Relaxed point defects in ZrHf2N4 (Pnma)

Each is one defect in a periodic cell, named by the atoms that it adds and removes. Nearby atoms may have rearranged, and its site needn't be the most stable one. Unless it was free, the lattice is the bulk crystal's, which may come from another functional.

One N vacancy (Hf24N47Zr12, charge +3), loosely relaxed in r2SCAN:
83
Lattice="0 9.4743 0 -9.2008 3.1581 0 0 3.1581 11.199" pbc="T T T"
N -3.241 10.266 0.137
N -3.239 3.911 0.182
N -3.231 7.14 0.169
N -0.749 0.813 0.978
N -0.744 3.957 0.99
N -0.759 7.111 0.995
Hf -8.374 5.524 1.223
Hf -5.289 10.266 1.195
Hf -5.295 3.957 1.251
Hf -5.291 7.104 1.257
Hf -8.407 8.689 1.265
Hf -8.415 11.846 1.25
Zr -2.262 2.357 1.712
Zr -2.283 5.517 1.724
Zr -2.284 8.686 1.732
N -7.17 3.944 2.166
N -7.161 7.12 2.184
N -7.163 10.272 2.181
N -4.574 2.368 2.335
N -4.52 5.533 2.309
N -4.577 8.698 2.334
N -9.174 5.522 3.245
N -9.197 11.851 3.249
N -9.184 8.7 3.257
N -2.551 3.955 3.414
N -2.555 7.112 3.407
N -2.55 10.27 3.404
Zr -6.909 5.534 3.91
Zr -6.884 8.694 3.919
Zr -6.903 11.827 3.887
Hf -0.638 3.949 4.341
Hf -3.78 11.83 4.336
Hf -3.761 5.531 4.377
Hf -0.662 7.114 4.378
Hf -3.787 8.679 4.369
Hf -0.66 10.268 4.378
N -5.339 3.971 4.546
N -5.296 7.098 4.632
N -5.3 10.278 4.64
N -7.819 7.096 5.362
N -7.82 10.266 5.368
N -7.798 13.414 5.378
N -1.335 2.361 5.882
N -1.361 5.545 5.867
N -1.336 8.7 5.9
N -3.894 8.678 6.546
Hf -5.504 3.95 6.62
N -3.941 5.411 6.601
N -3.942 11.951 6.588
Hf -5.429 7.107 6.83
Hf -5.429 10.27 6.828
Hf -8.501 5.522 6.875
Hf -8.508 8.686 6.872
Hf -8.516 11.841 6.878
Zr -2.238 3.951 7.192
Zr -2.317 7.112 7.314
Zr -2.309 10.26 7.301
N -6.618 8.683 7.815
N -6.585 5.452 7.865
N -6.588 11.91 7.863
N -9.145 7.097 8.006
N -9.161 10.263 8.013
N -9.157 13.425 8.047
N -4.561 7.077 8.78
N -4.558 10.285 8.783
N -2.086 5.485 8.946
N -2.045 8.679 8.993
N -2.092 11.876 8.951
Zr -6.949 7.108 9.511
Zr -6.924 10.278 9.508
Zr -7.131 13.429 9.492
Hf -3.973 8.678 9.881
Hf -0.883 3.95 9.977
Hf -0.826 7.109 9.986
Hf -0.911 10.263 10.016
Hf -3.866 5.661 10.063
Hf -3.874 11.714 10.062
N -8.512 8.677 10.252
N -8.543 11.838 10.286
N -8.557 14.988 10.276
N -5.924 11.896 10.847
N -5.929 5.498 10.856
N -5.96 8.697 10.928

One N vacancy (Hf24N47Zr12, charge +1), loosely relaxed in r2SCAN:
83
Lattice="0 9.4743 0 -9.2008 3.1581 0 0 3.1581 11.199" pbc="T T T"
N -3.259 3.874 0.181
N -3.258 7.166 0.178
N -3.242 10.254 0.199
N -0.736 0.809 0.973
N -0.744 3.965 0.979
N -0.753 7.113 0.979
Hf -5.291 3.948 1.236
Hf -8.383 5.528 1.224
Hf -5.286 7.106 1.243
Hf -5.276 10.266 1.2
Hf -8.407 11.849 1.245
Hf -8.401 8.685 1.253
Zr -2.296 2.361 1.69
Zr -2.299 5.527 1.708
Zr -2.301 8.699 1.704
N -7.166 3.948 2.179
N -7.163 7.117 2.187
N -7.163 10.272 2.179
N -4.543 5.528 2.32
N -4.587 2.373 2.355
N -4.601 8.697 2.356
N -9.17 5.527 3.245
N -9.182 11.849 3.249
N -9.177 8.696 3.251
N -2.554 3.952 3.409
N -2.555 7.107 3.401
N -2.55 10.265 3.406
Zr -6.901 5.524 3.912
Zr -6.878 8.69 3.904
Zr -6.887 11.836 3.893
Hf -0.649 3.953 4.349
Hf -3.751 5.529 4.376
Hf -0.666 7.117 4.374
Hf -3.773 8.679 4.372
Hf -0.661 10.273 4.375
Hf -3.766 11.831 4.36
N -5.327 3.969 4.6
N -5.291 7.096 4.639
N -5.295 10.281 4.639
N -7.819 7.097 5.36
N -7.809 10.261 5.364
N -7.804 13.416 5.375
N -1.358 5.54 5.849
N -1.344 2.359 5.86
N -1.33 8.687 5.874
N -3.885 8.687 6.545
N -3.908 5.446 6.602
N -3.907 11.917 6.593
Hf -5.462 3.952 6.714
Hf -5.44 7.118 6.828
Hf -5.44 10.27 6.819
Hf -8.515 5.526 6.872
Hf -8.518 8.685 6.863
Hf -8.522 11.847 6.87
Zr -2.296 3.955 7.248
Zr -2.314 7.107 7.315
Zr -2.314 10.275 7.313
N -6.594 5.483 7.832
N -6.625 8.685 7.799
N -6.594 11.885 7.845
N -9.159 7.102 8.002
N -9.166 10.261 8.004
N -9.164 13.423 8.018
N -4.574 7.091 8.788
N -4.578 10.271 8.793
N -2.069 5.512 8.972
N -2.043 8.682 9.004
N -2.075 11.853 8.968
Zr -6.954 7.091 9.499
Zr -6.929 10.277 9.504
Zr -7.034 13.416 9.496
Hf -3.964 8.683 9.896
Hf -0.872 3.942 9.989
Hf -3.906 5.591 9.987
Hf -0.828 7.102 9.987
Hf -0.875 10.261 10.003
Hf -3.908 11.78 9.991
N -8.515 8.676 10.256
N -8.527 11.848 10.275
N -8.537 15 10.271
N -5.951 5.516 10.886
N -5.958 8.692 10.936
N -5.942 11.869 10.882

One N vacancy (Hf24N47Zr12, charge +2, atomic moments summing to 0.6 μB), loosely relaxed in r2SCAN:
83
Lattice="0 9.4743 0 -9.2008 3.1581 0 0 3.1581 11.199" pbc="T T T"
N -3.25 3.886 0.169
N -3.246 7.161 0.163
N -3.237 10.26 0.176
N -0.742 0.81 0.981
N -0.747 3.962 0.989
N -0.759 7.111 0.992
Hf -5.293 3.952 1.24
Hf -8.382 5.526 1.23
Hf -5.288 7.105 1.247
Hf -5.282 10.267 1.197
Hf -8.403 8.688 1.261
Hf -8.411 11.844 1.252
Zr -2.281 2.357 1.696
Zr -2.299 5.521 1.708
Zr -2.295 8.692 1.717
N -7.167 3.947 2.172
N -7.162 7.117 2.185
N -7.162 10.272 2.182
N -4.576 2.371 2.34
N -4.527 5.529 2.306
N -4.581 8.697 2.336
N -9.169 5.525 3.253
N -9.178 8.698 3.26
N -9.187 11.85 3.256
N -2.554 3.953 3.41
N -2.556 7.109 3.404
N -2.55 10.27 3.406
Zr -6.909 5.528 3.916
Zr -6.89 8.691 3.915
Zr -6.897 11.834 3.893
Hf -0.647 3.951 4.349
Hf -3.777 11.83 4.345
Hf -3.761 5.528 4.371
Hf -0.668 7.114 4.381
Hf -3.783 8.68 4.365
Hf -0.663 10.27 4.381
N -5.335 3.971 4.578
N -5.297 7.099 4.632
N -5.304 10.278 4.634
N -7.821 7.097 5.364
N -7.816 10.263 5.368
N -7.802 13.415 5.381
N -1.341 2.364 5.877
N -1.36 5.54 5.866
N -1.335 8.695 5.892
N -3.89 8.684 6.54
N -3.922 5.435 6.589
N -3.925 11.926 6.579
Hf -5.478 3.952 6.679
Hf -5.436 7.112 6.828
Hf -5.436 10.27 6.82
Hf -8.513 5.524 6.877
Hf -8.515 8.686 6.873
Hf -8.522 11.844 6.878
Zr -2.281 3.952 7.23
Zr -2.32 7.108 7.319
Zr -2.317 10.269 7.307
N -6.593 5.475 7.842
N -6.619 8.684 7.807
N -6.594 11.89 7.849
N -9.142 7.1 8.014
N -9.154 10.263 8.018
N -9.148 13.424 8.042
N -4.55 7.082 8.773
N -4.56 10.282 8.78
N -2.07 5.498 8.957
N -2.04 8.683 8.995
N -2.075 11.864 8.957
Zr -6.957 7.099 9.501
Zr -6.928 10.277 9.507
Zr -7.064 13.421 9.492
Hf -3.967 8.682 9.884
Hf -0.875 3.945 9.986
Hf -3.892 5.605 10.01
Hf -0.825 7.108 9.99
Hf -0.889 10.261 10.012
Hf -3.895 11.765 10.012
N -8.514 8.678 10.26
N -8.532 11.844 10.283
N -8.543 14.994 10.277
N -5.945 5.512 10.872
N -5.959 8.692 10.925
N -5.936 11.876 10.869

One Hf vacancy (Hf23N48Zr12, charge -4), loosely relaxed in r2SCAN:
83
Lattice="0 9.4743 0 -9.2008 3.1581 0 0 3.1581 11.199" pbc="T T T"
N -3.227 3.954 0.273
N -3.239 7.118 0.3
N -3.227 10.24 0.273
N -0.722 0.807 0.948
N -0.693 7.108 0.93
N -0.721 3.959 0.96
Hf -8.387 5.53 1.231
Hf -8.378 8.688 1.211
Hf -5.297 10.262 1.209
Hf -8.368 11.842 1.203
Hf -5.258 3.947 1.275
Hf -5.272 7.122 1.255
Zr -2.297 2.355 1.726
Zr -2.301 5.527 1.715
Zr -2.277 8.684 1.707
N -7.178 3.955 2.186
N -7.173 7.107 2.207
N -7.172 10.274 2.194
N -4.553 2.339 2.322
N -4.54 5.553 2.328
N -4.653 8.705 2.41
N -0.059 2.383 3.192
N -0.012 5.524 3.214
N -0.067 8.687 3.172
N -2.573 3.954 3.42
N -2.575 7.121 3.408
N -2.597 10.261 3.411
Zr -6.896 5.485 3.945
Zr -6.876 8.676 3.901
Zr -6.895 11.872 3.936
Hf -0.675 7.101 4.339
Hf -0.683 10.275 4.335
Hf -0.697 3.953 4.384
Hf -3.834 5.491 4.414
Hf -3.77 8.68 4.404
Hf -3.841 11.857 4.409
N -5.34 3.952 4.474
N -5.322 7.095 4.645
N -5.33 10.289 4.656
N -7.834 7.09 5.339
N -7.854 10.272 5.325
N -7.911 13.407 5.269
N -1.306 2.382 5.833
N -1.319 5.527 5.814
N -1.351 8.695 5.831
N -3.765 5.67 6.547
N -3.754 11.686 6.548
N -3.881 8.682 6.57
Hf -8.502 5.551 6.849
Hf -8.473 11.832 6.832
Hf -5.398 7.009 6.862
Hf -8.534 8.678 6.875
Hf -5.393 10.364 6.877
Zr -2.503 3.951 7.293
Zr -2.294 7.112 7.255
Zr -2.292 10.267 7.264
N -6.651 8.684 7.821
N -0.072 3.953 7.939
N -6.704 5.674 7.903
N -0.058 7.108 7.932
N -6.702 11.699 7.894
N -9.1 13.415 7.963
N -4.595 7.124 8.864
N -4.59 10.247 8.862
N -4.552 13.416 8.857
N -2.05 5.529 9.022
N -2.016 8.705 9.028
N -2.022 11.813 9.007
Zr -6.716 13.43 9.172
Zr -6.916 7.121 9.53
Zr -6.924 10.268 9.524
Hf -0.847 3.944 9.944
Hf -0.715 10.262 9.94
Hf -3.937 5.526 9.956
Hf -0.848 7.114 9.978
Hf -3.91 8.689 9.971
Hf -3.914 11.841 9.96
N -8.505 8.684 10.247
N -8.498 11.78 10.254
N -8.498 15.04 10.252
N -5.94 5.556 10.964
N -5.951 8.693 10.975
N -5.936 11.824 10.958

One Zr vacancy (Hf24N48Zr11, charge -4), loosely relaxed in r2SCAN:
83
Lattice="0 9.4743 0 -9.2008 3.1581 0 0 3.1581 11.199" pbc="T T T"
N -3.279 3.947 0.303
N -3.271 7.078 0.294
N -3.272 10.264 0.293
N -0.723 0.801 0.87
N -0.735 3.973 0.946
N -0.726 7.098 0.95
Hf -5.295 3.949 1.238
Hf -8.392 5.524 1.2
Hf -5.288 7.103 1.244
Hf -8.374 8.678 1.222
Hf -5.285 10.266 1.24
Hf -8.37 11.845 1.192
Zr -2.283 2.358 1.691
Zr -2.303 5.521 1.692
Zr -2.289 8.683 1.67
N -7.187 3.969 2.204
N -7.185 7.102 2.199
N -7.183 10.256 2.19
N -4.651 2.376 2.397
N -4.644 5.527 2.399
N -4.615 8.686 2.365
N -0.065 2.414 3.181
N -0.014 5.495 3.222
N -0.013 8.682 3.16
N -2.589 3.953 3.427
N -2.578 7.114 3.381
N -2.585 10.261 3.362
Zr -6.911 5.517 3.905
Zr -6.911 8.682 3.901
Zr -6.893 11.849 3.908
Hf -0.669 7.105 4.325
Hf -0.667 10.274 4.31
Hf -0.737 3.949 4.449
Hf -3.794 5.513 4.386
Hf -3.781 8.676 4.368
Hf -3.787 11.831 4.389
N -5.357 7.139 4.611
N -5.332 10.247 4.607
N -5.306 3.957 4.691
N -7.827 10.279 5.317
N -7.884 13.394 5.253
N -7.868 7.09 5.351
N -1.269 2.247 5.782
N -1.27 5.653 5.789
N -1.354 8.687 5.833
N -3.913 5.668 6.506
N -3.897 8.68 6.541
N -3.913 11.711 6.514
Hf -8.527 5.522 6.845
Hf -5.442 7.12 6.793
Hf -5.441 10.269 6.793
Hf -8.51 11.848 6.817
Hf -5.074 3.972 6.942
Hf -8.576 8.669 6.871
Zr -2.281 7 7.248
Zr -2.273 10.405 7.238
N -6.586 5.471 7.724
N -6.633 8.711 7.769
N -6.619 11.843 7.766
N -9.165 10.277 7.969
N -9.147 13.411 7.975
N -8.874 7.085 8.115
N -4.657 7.099 8.863
N -4.643 10.263 8.865
N -2.028 8.681 9.029
N -4.7 13.418 8.974
N -2.015 5.612 9.122
N -2.014 11.748 9.127
Zr -6.956 7.106 9.456
Zr -6.914 10.27 9.491
Zr -6.924 13.426 9.457
Hf -0.896 3.947 9.78
Hf -3.934 8.683 9.929
Hf -3.91 5.543 9.961
Hf -0.816 7.115 9.964
Hf -0.817 10.253 9.97
Hf -3.911 11.829 9.957
N -8.454 11.828 10.245
N -8.457 14.935 10.245
N -8.46 8.726 10.251
N -5.979 5.546 10.983
N -5.961 8.687 10.962
N -5.966 11.829 10.977

One interstitial N atom (Hf24N49Zr12, charge +1), loosely relaxed in r2SCAN:
85
Lattice="0 9.4743 0 -9.2008 3.1581 0 0 3.1581 11.199" pbc="T T T"
N -3.266 3.934 0.286
N -3.252 7.095 0.275
N -3.25 10.278 0.301
N -0.74 0.808 0.933
N -0.734 3.955 0.93
N -0.737 7.107 0.924
Hf -5.308 3.949 1.25
Hf -8.409 5.525 1.17
Hf -8.373 8.693 1.201
Hf -8.409 11.855 1.184
Hf -5.286 7.115 1.251
Hf -5.286 10.263 1.257
Zr -2.275 2.367 1.686
Zr -2.255 5.52 1.684
Zr -2.298 8.677 1.705
N -7.228 3.949 2.111
N -7.192 7.144 2.176
N -7.196 10.251 2.188
N -4.732 5.524 2.441
N -4.582 8.689 2.36
N -4.743 2.383 2.463
N -0.056 2.371 3.174
N -0.104 5.528 3.163
N -0.071 8.675 3.182
N -2.648 3.941 3.433
N -2.602 7.082 3.416
N -2.591 10.292 3.416
Zr -6.906 5.563 3.739
Zr -6.911 11.757 3.797
Zr -6.917 8.659 3.926
Hf -0.682 3.941 4.32
Hf -0.687 7.097 4.342
Hf -0.708 10.258 4.326
Hf -3.778 5.562 4.355
Hf -3.813 8.652 4.388
Hf -3.789 11.772 4.354
N -5.563 3.936 4.652
N -5.326 7.13 4.659
N -5.325 10.225 4.654
N -7.852 13.266 5.193
N -7.894 7.125 5.307
N -7.874 10.206 5.319
N -6.615 4.453 5.551
N -1.302 2.359 5.843
N -1.363 5.529 5.849
N -1.34 8.717 5.854
N -3.898 5.49 6.547
N -3.877 8.664 6.565
N -3.851 11.824 6.556
Hf -5.449 7.069 6.841
Hf -8.519 8.686 6.812
Hf -5.438 10.234 6.838
Hf -8.448 5.551 6.852
Hf -8.54 11.802 6.883
Hf -5.239 3.9 7.039
Zr -2.171 3.932 7.224
Zr -2.347 7.101 7.31
Zr -2.291 10.257 7.28
N -6.637 8.672 7.796
N -6.63 11.821 7.778
N -0.012 3.915 7.929
N -9.167 13.434 7.948
N -6.646 5.593 7.964
N -0.003 7.081 7.964
N -4.53 7.1 8.806
N -4.606 10.271 8.84
N -2.045 5.512 8.991
N -2.033 8.682 8.991
N -2.043 11.843 9.002
N -4.685 13.417 8.983
Zr -6.924 7.112 9.531
Zr -6.906 10.28 9.515
Zr -6.941 13.46 9.537
Hf -3.937 8.688 9.947
Hf -0.849 3.948 9.965
Hf -3.92 5.545 9.988
Hf -0.822 7.107 9.951
Hf -0.836 10.264 9.95
Hf -3.917 11.821 9.987
N -8.504 8.666 10.216
N -8.499 11.833 10.225
N -8.516 15.005 10.237
N -5.954 8.701 10.942
N -5.982 5.541 10.981
N -5.983 11.837 10.97

One interstitial N atom (Hf24N49Zr12, charge +3), loosely relaxed in r2SCAN:
85
Lattice="0 9.4743 0 -9.2008 3.1581 0 0 3.1581 11.199" pbc="T T T"
N -3.289 7.085 0.228
N -3.229 3.952 0.26
N -3.224 10.29 0.259
N -0.685 7.089 0.909
N -0.711 3.928 0.989
Hf -8.012 11.808 1.013
N -0.545 0.594 1.245
Hf -5.328 7.1 1.225
Hf -8.401 8.707 1.216
Hf -5.247 10.264 1.24
Hf -5.207 3.982 1.284
Hf -8.314 5.573 1.28
Zr -2.545 8.618 1.546
Zr -2.265 5.531 1.699
Zr -2.332 2.409 1.778
N -7.111 3.958 2.182
N -7.18 7.119 2.231
N -7.146 10.282 2.196
N -0.694 9.182 2.328
N -4.577 2.376 2.388
N -4.587 5.568 2.381
N -4.608 8.683 2.363
N -0.008 2.341 3.245
N -0.014 5.591 3.219
N -9.02 11.949 3.203
N -2.554 3.967 3.396
N -2.549 7.145 3.397
N -2.572 10.32 3.459
Zr -6.88 5.553 3.945
Zr -6.876 8.71 3.909
Zr -6.791 11.899 3.911
Hf -0.63 3.985 4.311
Hf -3.765 5.56 4.368
Hf -0.722 7.068 4.428
Hf -3.744 8.705 4.393
Hf -3.758 11.859 4.426
Hf -0.76 10.397 4.549
N -5.304 3.971 4.638
N -5.313 7.137 4.641
N -5.299 10.292 4.644
N -7.844 7.122 5.35
N -7.851 10.294 5.332
N -7.846 13.428 5.352
N -1.383 2.406 5.844
N -1.368 5.574 5.811
N -1.378 8.709 5.834
N -3.892 5.533 6.562
N -3.898 8.674 6.572
N -3.899 11.864 6.584
Hf -5.439 3.979 6.819
Hf -5.439 7.128 6.816
Hf -5.458 10.287 6.821
Hf -8.52 5.537 6.887
Hf -8.528 8.701 6.855
Hf -8.54 11.841 6.86
Zr -2.344 3.978 7.275
Zr -2.343 7.125 7.312
Zr -2.387 10.274 7.36
N -6.646 5.537 7.79
N -6.658 8.691 7.81
N -6.649 11.843 7.806
N -0.081 3.965 7.948
N -9.188 10.255 8.007
N -9.195 13.425 7.981
N -4.574 10.248 8.781
N -4.649 13.453 8.838
N -4.648 7.093 8.855
N -2.064 5.524 8.991
N -2.055 8.674 8.997
N -2.061 11.831 9
Zr -6.882 7.128 9.509
Zr -6.962 10.278 9.499
Zr -6.93 13.404 9.453
Hf -0.807 3.916 9.88
Hf -3.949 8.684 9.946
Hf -3.989 11.842 9.881
Hf -3.921 5.533 9.959
Hf -0.859 7.078 10.003
Hf -0.832 10.237 9.973
N -8.5 11.808 10.237
N -8.491 15.011 10.169
N -8.554 8.605 10.308
N -5.99 8.713 10.95
N -5.975 11.851 10.926
N -6.044 5.529 11.019

One interstitial N atom (Hf24N49Zr12, charge -1), loosely relaxed in r2SCAN:
85
Lattice="0 9.4743 0 -9.2008 3.1581 0 0 3.1581 11.199" pbc="T T T"
N -3.229 3.944 0.248
N -3.237 7.111 0.234
N -3.26 10.264 0.257
N -0.736 0.759 0.934
N -0.721 3.995 0.939
N -0.721 7.132 0.959
Hf -5.264 3.97 1.236
Hf -8.409 5.521 1.233
Hf -5.271 7.133 1.217
Hf -8.374 8.695 1.215
Hf -8.374 11.852 1.228
Hf -5.276 10.289 1.27
Zr -2.263 2.378 1.724
Zr -2.279 5.541 1.699
Zr -2.308 8.692 1.665
N -7.17 4 2.133
N -7.178 7.115 2.164
N -7.176 10.274 2.193
N -4.595 8.69 2.348
N -4.642 2.401 2.391
N -4.623 5.569 2.376
N -0.244 2.382 3.081
N -0.027 5.558 3.201
N -9.168 11.861 3.257
N -2.571 3.989 3.383
N -2.553 7.144 3.395
N -2.618 10.274 3.378
Zr -6.692 5.644 3.785
Zr -6.941 8.761 3.94
Zr -6.922 11.951 3.937
Hf -0.666 3.953 4.305
Hf -0.753 10.29 4.31
Hf -3.695 5.538 4.412
Hf -0.651 7.13 4.377
Hf -3.805 8.691 4.361
Hf -3.801 11.863 4.374
N -5.222 4.054 4.605
N -5.276 7.141 4.65
N -5.331 10.298 4.664
N -7.871 4.3 4.946
N -7.834 7.139 5.293
N -7.884 10.163 5.377
N -1.376 2.367 5.817
N -1.383 5.517 5.83
N -1.313 8.716 5.874
N -7.28 12.896 5.915
N -3.874 8.677 6.544
N -3.869 5.516 6.578
N -3.906 11.845 6.558
Hf -5.409 3.936 6.815
Hf -8.477 5.485 6.788
Hf -5.427 7.116 6.83
Hf -8.522 8.641 6.823
Hf -5.484 10.287 6.843
Hf -8.637 11.771 7.046
Zr -2.265 3.926 7.263
Zr -2.359 7.064 7.319
Zr -2.355 10.259 7.306
N -6.636 5.557 7.797
N -6.637 8.649 7.82
N -0.014 3.875 7.923
N -0.032 6.957 8.038
N -0.045 10.304 7.975
N -6.661 11.716 7.971
N -4.543 7.088 8.799
N -4.519 10.245 8.779
N -4.669 13.411 8.864
N -2.052 5.483 9.001
N -2.018 8.661 8.992
N -2.051 11.84 9.006
Zr -6.922 7.078 9.508
Zr -6.933 10.236 9.541
Zr -6.903 13.385 9.526
Hf -3.924 8.674 9.936
Hf -3.942 11.835 9.936
Hf -0.828 3.935 9.963
Hf -3.939 5.505 9.96
Hf -0.869 7.089 9.995
Hf -0.846 10.27 9.982
N -8.513 11.823 10.233
N -8.486 14.972 10.241
N -8.503 8.63 10.265
N -5.926 8.688 10.911
N -5.954 5.537 10.95
N -5.978 11.84 10.956

One interstitial N atom (Hf24N49Zr12, charge -3), loosely relaxed in r2SCAN:
85
Lattice="0 9.4743 0 -9.2008 3.1581 0 0 3.1581 11.199" pbc="T T T"
N -3.22 3.97 0.241
N -3.221 7.094 0.245
N -3.312 10.264 0.236
N -7.285 10.262 0.355
N -0.778 0.818 0.961
N -0.735 3.92 0.977
N -0.761 7.121 0.979
Hf -5.258 3.959 1.223
Hf -5.256 7.106 1.225
Hf -8.361 8.751 1.233
Hf -5.422 10.27 1.21
Hf -8.363 11.771 1.233
Hf -8.417 5.524 1.251
Zr -2.332 2.35 1.66
Zr -2.271 5.519 1.7
Zr -2.309 8.693 1.683
N -7.169 3.951 2.184
N -7.165 7.112 2.194
N -4.612 2.359 2.329
N -4.618 8.704 2.337
N -4.578 5.53 2.369
N -7.156 10.265 2.603
N -0.087 5.532 3.207
N -0.051 8.697 3.232
N -9.185 5.519 3.256
N -2.582 3.934 3.405
N -2.581 7.122 3.408
N -2.584 10.274 3.404
Zr -6.893 5.523 3.898
Zr -6.896 8.699 3.948
Zr -6.917 11.821 3.961
Hf -0.682 3.949 4.343
Hf -3.794 8.682 4.348
Hf -3.8 11.834 4.349
Hf -3.765 5.517 4.379
Hf -0.694 7.112 4.357
Hf -0.69 10.261 4.376
N -5.327 3.962 4.639
N -5.317 7.101 4.644
N -5.301 10.271 4.688
N -7.868 7.094 5.337
N -7.866 10.258 5.41
N -7.863 13.421 5.373
N -1.404 5.529 5.811
N -1.368 2.362 5.861
N -1.362 8.708 5.865
N -3.9 5.494 6.541
N -3.878 8.67 6.501
N -3.893 11.87 6.529
Hf -5.436 3.957 6.828
Hf -5.424 7.113 6.825
Hf -8.538 8.686 6.844
Hf -5.434 10.267 6.839
Hf -8.534 5.528 6.863
Hf -8.549 11.823 6.882
Zr -2.3 3.954 7.272
Zr -2.345 7.105 7.32
Zr -2.372 10.269 7.311
N -6.632 5.572 7.787
N -6.632 8.675 7.793
N -6.634 11.796 7.796
N -0.092 3.957 7.892
N -0.09 7.075 7.923
N -9.13 13.423 8.023
N -4.417 7.13 8.704
N -4.398 10.242 8.692
N -4.622 13.415 8.823
N -2.029 5.509 8.984
N -1.996 8.7 9.01
N -2.009 11.825 9.004
Zr -6.954 13.424 9.525
Zr -6.894 7.11 9.552
Zr -6.912 10.272 9.555
Hf -3.933 5.528 9.921
Hf -3.889 8.686 9.926
Hf -3.924 11.836 9.935
Hf -0.817 3.96 9.97
Hf -0.833 7.095 9.995
Hf -0.826 10.276 9.965
N -8.531 11.699 10.186
N -8.532 15.124 10.176
N -8.487 8.671 10.252
N -5.828 5.778 10.823
N -5.825 11.587 10.818
N -5.914 8.69 10.897

One interstitial N atom (Hf24N49Zr12, charge +2, atomic moments summing to 0.7 μB), loosely relaxed in r2SCAN:
85
Lattice="0 9.4743 0 -9.2008 3.1581 0 0 3.1581 11.199" pbc="T T T"
N -3.264 7.093 0.228
N -3.235 3.948 0.265
N -3.218 10.287 0.253
N -0.668 7.089 0.909
N -0.715 3.936 0.98
Hf -8.115 11.779 1.042
N -0.562 0.658 1.2
Hf -5.312 7.102 1.23
Hf -8.387 8.682 1.213
Hf -5.257 10.273 1.235
Hf -5.232 3.978 1.277
Hf -8.312 5.555 1.268
Zr -2.495 8.634 1.559
Zr -2.26 5.54 1.698
Zr -2.329 2.416 1.768
N -7.129 3.954 2.185
N -7.167 7.12 2.227
N -7.138 10.254 2.182
N -4.585 8.687 2.348
N -4.596 2.383 2.387
N -4.581 5.563 2.374
N -0.694 9.259 2.388
N -9.194 5.52 3.245
N -0.007 5.57 3.22
N -8.975 11.921 3.263
N -2.556 3.973 3.396
N -2.546 7.144 3.401
N -2.62 10.345 3.492
Zr -6.886 5.552 3.949
Zr -6.884 8.717 3.91
Zr -6.797 11.901 3.894
Hf -0.641 3.974 4.329
Hf -3.769 5.564 4.371
Hf -0.702 7.072 4.406
Hf -3.75 8.719 4.382
Hf -3.761 11.872 4.425
Hf -0.742 10.359 4.462
N -5.307 3.984 4.639
N -5.319 7.138 4.638
N -5.316 10.295 4.647
N -7.859 10.288 5.341
N -7.845 7.122 5.357
N -7.825 13.444 5.374
N -1.378 2.393 5.842
N -1.371 5.573 5.819
N -1.376 8.704 5.84
N -3.895 5.535 6.564
N -3.9 8.68 6.568
N -3.903 11.857 6.588
Hf -5.453 3.984 6.816
Hf -5.442 7.132 6.817
Hf -5.458 10.285 6.819
Hf -8.533 5.526 6.871
Hf -8.533 8.694 6.858
Hf -8.535 11.838 6.852
Zr -2.336 3.97 7.282
Zr -2.337 7.125 7.303
Zr -2.357 10.271 7.329
N -6.652 5.54 7.799
N -6.66 8.687 7.809
N -6.647 11.843 7.806
N -0.068 3.959 7.963
N -9.194 10.257 8.001
N -0.01 10.261 7.972
N -4.602 10.244 8.801
N -4.642 13.45 8.834
N -4.647 7.094 8.855
N -2.061 5.519 8.997
N -2.058 8.67 8.997
N -2.058 11.831 8.999
Zr -6.894 7.114 9.511
Zr -6.949 10.271 9.5
Zr -6.927 13.406 9.464
Hf -0.81 3.919 9.912
Hf -3.983 11.838 9.882
Hf -3.926 5.529 9.96
Hf -0.853 7.086 9.992
Hf -3.946 8.682 9.951
Hf -0.842 10.235 9.968
N -8.492 11.807 10.231
N -8.486 14.992 10.171
N -8.549 8.612 10.297
N -5.966 11.846 10.925
N -6.039 5.525 11.005
N -5.99 8.709 10.955

One interstitial N atom (Hf24N49Zr12, charge -2, atomic moments summing to 0.8 μB), loosely relaxed in r2SCAN:
85
Lattice="0 9.4743 0 -9.2008 3.1581 0 0 3.1581 11.199" pbc="T T T"
N -3.237 3.97 0.228
N -3.264 7.088 0.228
N -3.295 10.262 0.221
N -7.346 10.242 0.524
N -0.783 0.82 0.966
N -0.757 3.917 0.975
N -0.817 7.123 0.998
Hf -5.273 3.952 1.201
Hf -8.423 5.513 1.249
Hf -5.278 7.108 1.195
Hf -5.359 10.268 1.197
Hf -8.443 8.691 1.285
Hf -8.429 11.804 1.278
Zr -2.334 2.359 1.656
Zr -2.333 5.53 1.68
Zr -2.338 8.685 1.666
N -7.177 3.953 2.177
N -7.18 7.114 2.182
N -4.594 2.36 2.305
N -4.612 8.701 2.315
N -4.604 5.533 2.351
N -7.105 10.28 2.516
N -9.185 5.522 3.265
N -0.056 5.538 3.254
N -0.033 8.692 3.269
N -2.584 3.945 3.406
N -2.591 7.118 3.412
N -2.583 10.27 3.403
Zr -6.902 5.527 3.897
Zr -6.896 8.69 3.95
Zr -6.917 11.845 3.963
Hf -3.8 8.683 4.345
Hf -3.798 11.832 4.341
Hf -0.686 3.944 4.358
Hf -3.787 5.519 4.361
Hf -0.704 7.113 4.381
Hf -0.694 10.268 4.385
N -5.334 3.955 4.621
N -5.331 7.112 4.627
N -5.311 10.275 4.665
N -7.86 7.094 5.345
N -7.858 10.261 5.39
N -7.856 13.425 5.376
N -1.38 5.528 5.849
N -1.356 2.369 5.876
N -1.353 8.708 5.885
N -3.897 5.497 6.521
N -3.878 8.671 6.49
N -3.888 11.868 6.515
Hf -5.432 3.956 6.82
Hf -5.415 7.112 6.817
Hf -5.428 10.268 6.827
Hf -8.521 5.525 6.87
Hf -8.529 8.684 6.852
Hf -8.54 11.831 6.889
Zr -2.298 3.953 7.274
Zr -2.344 7.106 7.316
Zr -2.37 10.271 7.31
N -6.619 5.557 7.803
N -6.619 8.676 7.8
N -6.622 11.811 7.807
N -0.038 3.954 7.932
N -0.035 7.081 7.954
N -9.109 13.424 8.035
N -4.405 7.125 8.689
N -4.383 10.244 8.674
N -4.586 13.418 8.797
N -2.012 5.512 8.978
N -1.992 8.696 9.002
N -1.994 11.826 8.995
Zr -6.917 7.105 9.539
Zr -6.932 10.274 9.535
Zr -6.913 13.425 9.547
Hf -3.921 5.531 9.902
Hf -3.894 8.687 9.907
Hf -3.916 11.835 9.911
Hf -0.82 3.946 9.972
Hf -0.828 7.096 9.993
Hf -0.819 10.265 9.958
N -8.522 11.739 10.215
N -8.514 15.085 10.22
N -8.496 8.671 10.259
N -5.83 5.719 10.806
N -5.831 11.65 10.783
N -5.926 8.688 10.88
